Relaxed surfaces of HfOsSi (Ima2)

Miller indices refer to the conventional cell with roughly a = 7.4 Å, b = 11.4 Å, c = 6.6 Å. A slab's termination, or an adsorbate's site, needn't be the most stable one. Unless it was free, the lattice is the bulk crystal's, which may come from another functional.

A (100) slab (12 Hf, 12 Os and 12 Si atoms), relaxed in r2SCAN with the first 18 atoms held:
36
Lattice="6.6334 0 0 0 11.4294 0 0 0 20.7372" pbc="T T F"
Hf 4.125 2.258 9.546
Hf 0.809 3.456 9.546
Hf 3.317 5.752 9.546
Si 6.045 6.003 9.546
Hf 0.958 8.231 9.546
Hf 4.275 8.913 9.546
Si 2.728 11.141 9.546
Hf 0 11.392 9.546
Os 1.958 1.421 11.192
Os 5.275 4.294 11.192
Si 6.11 1.913 11.345
Si 2.793 3.802 11.345
Os 4.42 0 11.391
Os 1.103 5.715 11.391
Si 2.793 7.628 11.438
Si 6.11 9.516 11.438
Os 5.275 7.136 11.591
Os 1.958 10.008 11.591
Si 2.769 7.593 7.446
Si 6.086 9.551 7.446
Si 6.101 1.909 7.606
Si 2.785 3.805 7.606
Os 5.161 7.332 7.727
Os 1.844 9.813 7.727
Os 1.235 5.743 8.037
Os 4.551 11.401 8.037
Os 1.892 1.473 8.121
Os 5.208 4.242 8.121
Hf 6.631 0.015 13.137
Hf 4.307 2.56 13.125
Hf 0.991 3.155 13.125
Hf 3.315 5.7 13.137
Si 2.755 0.312 13.239
Si 6.072 5.403 13.239
Hf 0.806 8.008 13.167
Hf 4.123 9.136 13.167

A (100) slab (12 Hf, 12 Os and 12 Si atoms), relaxed in r2SCAN with the first 18 atoms held:
36
Lattice="6.6334 0 0 0 11.4294 0 0 0 20.7372" pbc="T T F"
Si 2.769 7.593 6.196
Si 6.086 9.551 6.196
Si 6.101 1.909 6.356
Si 2.785 3.805 6.356
Os 5.161 7.332 6.477
Os 1.844 9.813 6.477
Os 1.235 5.743 6.787
Os 4.551 11.401 6.787
Os 1.892 1.473 6.871
Os 5.208 4.242 6.871
Hf 4.125 2.258 8.296
Hf 0.809 3.456 8.296
Hf 3.317 5.752 8.296
Si 6.045 6.003 8.296
Hf 0.958 8.231 8.296
Hf 4.275 8.913 8.296
Si 2.728 11.141 8.296
Hf 0 11.392 8.296
Os 1.962 1.456 10.023
Os 5.278 4.258 10.023
Si 6.133 1.888 10.1
Si 2.817 3.827 10.1
Si 2.792 7.65 10.188
Si 6.109 9.495 10.188
Os 1.125 5.729 10.317
Os 4.442 11.415 10.317
Os 5.283 7.11 10.479
Os 1.966 10.035 10.479
Hf 4.356 2.596 11.912
Hf 1.039 3.119 11.912
Hf 3.304 5.721 11.951
Hf 0.821 8.038 11.985
Hf 4.137 9.106 11.985
Hf 6.62 11.423 11.951
Si 2.718 0.385 12.081
Si 6.035 5.33 12.081

A (100) slab (12 Hf, 12 Os and 12 Si atoms), relaxed in r2SCAN with the first 18 atoms held:
36
Lattice="6.6334 0 0 0 11.4294 0 0 0 20.7372" pbc="T T F"
Si 2.755 0.312 6.248
Si 6.072 5.403 6.248
Hf 0.806 8.008 6.32
Hf 4.123 9.136 6.32
Hf 6.631 0.015 6.35
Hf 4.307 2.56 6.362
Hf 0.991 3.155 6.362
Hf 3.315 5.7 6.35
Os 5.275 7.136 7.896
Os 1.958 10.008 7.896
Si 2.793 7.628 8.049
Si 6.11 9.516 8.049
Os 4.42 0 8.096
Si 6.11 1.913 8.142
Si 2.793 3.802 8.142
Os 1.103 5.715 8.096
Os 1.958 1.421 8.296
Os 5.275 4.294 8.296
Hf 4.109 2.291 10.007
Hf 0.792 3.424 10.007
Hf 3.307 5.755 9.981
Si 5.992 6.053 9.987
Hf 1.013 8.271 10.03
Hf 4.33 8.873 10.03
Si 2.675 11.091 9.987
Hf 6.624 11.389 9.981
Os 1.888 1.457 11.403
Os 5.205 4.258 11.403
Os 1.209 5.749 11.464
Os 4.526 11.395 11.464
Si 6.085 1.891 11.931
Si 2.768 3.823 11.931
Os 5.191 7.342 11.857
Os 1.875 9.802 11.857
Si 2.783 7.563 12.114
Si 6.1 9.582 12.114

A (100) slab with CO added as an adsorbate (1 C, 12 Hf, 1 O, 12 Os and 12 Si atoms), relaxed in r2SCAN with the first 18 atoms held:
38
Lattice="6.6334 0 0 0 11.4294 0 0 0 20.7372" pbc="T T F"
Si 2.769 7.593 6.196
Si 6.086 9.551 6.196
Si 6.101 1.909 6.356
Si 2.785 3.805 6.356
Os 5.161 7.332 6.477
Os 1.844 9.813 6.477
Os 1.235 5.743 6.787
Os 4.551 11.401 6.787
Os 1.892 1.473 6.871
Os 5.208 4.242 6.871
Hf 4.125 2.258 8.296
Hf 0.809 3.456 8.296
Hf 3.317 5.752 8.296
Si 6.045 6.003 8.296
Hf 0.958 8.231 8.296
Hf 4.275 8.913 8.296
Si 2.728 11.141 8.296
Hf 0 11.392 8.296
Os 1.956 1.464 10.009
Os 5.284 4.247 9.997
Si 6.135 1.89 10.089
Si 2.814 3.859 10.135
Si 2.792 7.656 10.147
Os 1.12 5.718 10.234
Si 6.086 9.455 10.248
Os 4.45 0.003 10.348
Os 5.269 7.088 10.434
Os 1.971 10.043 10.45
Hf 6.615 0.014 11.938
Hf 4.38 2.61 11.903
Hf 1.043 3.111 11.914
Si 6.063 5.321 12.015
Hf 3.312 5.854 12.039
Si 2.695 0.422 12.057
Hf 0.901 7.983 12.056
Hf 4.002 9.033 12.119
C 2.763 7.459 13.184
O 2.404 8.7 13.584

A (100) slab with CO added as an adsorbate (1 C, 12 Hf, 1 O, 12 Os and 12 Si atoms), relaxed in r2SCAN with the first 18 atoms held:
38
Lattice="6.6334 0 0 0 11.4294 0 0 0 20.7372" pbc="T T F"
Si 2.769 7.593 6.196
Si 6.086 9.551 6.196
Si 6.101 1.909 6.356
Si 2.785 3.805 6.356
Os 5.161 7.332 6.477
Os 1.844 9.813 6.477
Os 1.235 5.743 6.787
Os 4.551 11.401 6.787
Os 1.892 1.473 6.871
Os 5.208 4.242 6.871
Hf 4.125 2.258 8.296
Hf 0.809 3.456 8.296
Hf 3.317 5.752 8.296
Si 6.045 6.003 8.296
Hf 0.958 8.231 8.296
Hf 4.275 8.913 8.296
Si 2.728 11.141 8.296
Hf 0 11.392 8.296
Os 1.977 1.446 10.029
Os 5.313 4.277 10.037
Si 6.139 1.888 10.088
Si 2.829 3.815 10.088
Os 1.109 5.735 10.193
Si 2.801 7.652 10.227
Si 6.143 9.499 10.153
Os 4.45 11.397 10.271
Os 5.263 7.135 10.481
Os 1.965 10.028 10.481
Hf 0.009 0.022 11.923
Hf 4.353 2.598 11.899
Hf 0.973 3.251 11.87
Hf 4.205 9.268 11.921
Hf 3.132 5.634 12.05
Hf 0.698 7.946 11.985
Si 2.758 0.37 12.08
Si 5.702 5.309 12.208
C 0.943 5.461 12.393
O 1.595 6.509 13.241

A (100) slab (12 Hf, 12 Os and 12 Si atoms), relaxed in HSE06+D4 with the first 18 atoms held:
36
Lattice="6.6334 0 0 0 11.4294 0 0 0 20.7372" pbc="T T F"
Si 2.769 7.593 6.196
Si 6.086 9.551 6.196
Si 6.101 1.909 6.356
Si 2.785 3.805 6.356
Os 5.161 7.332 6.477
Os 1.844 9.813 6.477
Os 1.235 5.743 6.787
Os 4.551 11.401 6.787
Os 1.892 1.473 6.871
Os 5.208 4.242 6.871
Hf 4.125 2.258 8.296
Hf 0.809 3.456 8.296
Hf 3.317 5.752 8.296
Si 6.045 6.003 8.296
Hf 0.958 8.231 8.296
Hf 4.275 8.913 8.296
Si 2.728 11.141 8.296
Hf 0 11.392 8.296
Os 1.961 1.454 10.002
Os 5.278 4.261 10.002
Si 6.137 1.896 10.077
Si 2.82 3.818 10.077
Os 1.139 5.727 10.242
Si 2.798 7.655 10.159
Si 6.114 9.489 10.159
Os 4.455 11.417 10.242
Os 5.286 7.113 10.46
Os 1.969 10.031 10.46
Hf 4.352 2.578 11.887
Hf 1.035 3.137 11.887
Hf 3.302 5.718 11.914
Hf 6.619 11.426 11.914
Si 2.755 0.357 12.011
Si 6.072 5.358 12.011
Hf 0.833 8.049 11.961
Hf 4.15 9.095 11.961

A (100) slab with CO added as an adsorbate (1 C, 12 Hf, 1 O, 12 Os and 12 Si atoms), relaxed in HSE06+D4 with the first 18 atoms held:
38
Lattice="6.6334 0 0 0 11.4294 0 0 0 20.7372" pbc="T T F"
Si 2.769 7.593 6.196
Si 6.086 9.551 6.196
Si 6.101 1.909 6.356
Si 2.785 3.805 6.356
Os 5.161 7.332 6.477
Os 1.844 9.813 6.477
Os 1.235 5.743 6.787
Os 4.551 11.401 6.787
Os 1.892 1.473 6.871
Os 5.208 4.242 6.871
Hf 4.125 2.258 8.296
Hf 0.809 3.456 8.296
Hf 3.317 5.752 8.296
Si 6.045 6.003 8.296
Hf 0.958 8.231 8.296
Hf 4.275 8.913 8.296
Si 2.728 11.141 8.296
Hf 0 11.392 8.296
Os 1.959 1.468 9.974
Os 5.283 4.245 9.966
Si 6.143 1.896 10.067
Si 2.815 3.849 10.124
Os 1.133 5.711 10.147
Si 2.801 7.664 10.118
Si 6.091 9.455 10.219
Os 4.456 0.008 10.3
Os 5.274 7.088 10.413
Os 1.976 10.042 10.427
Hf 6.608 0.012 11.912
Hf 4.379 2.588 11.874
Hf 1.04 3.108 11.9
Si 6.107 5.338 11.938
Si 2.698 0.41 11.992
Hf 3.316 5.85 11.991
Hf 0.904 7.99 12.016
Hf 4.011 9.029 12.087
C 2.766 7.454 13.121
O 2.412 8.682 13.542
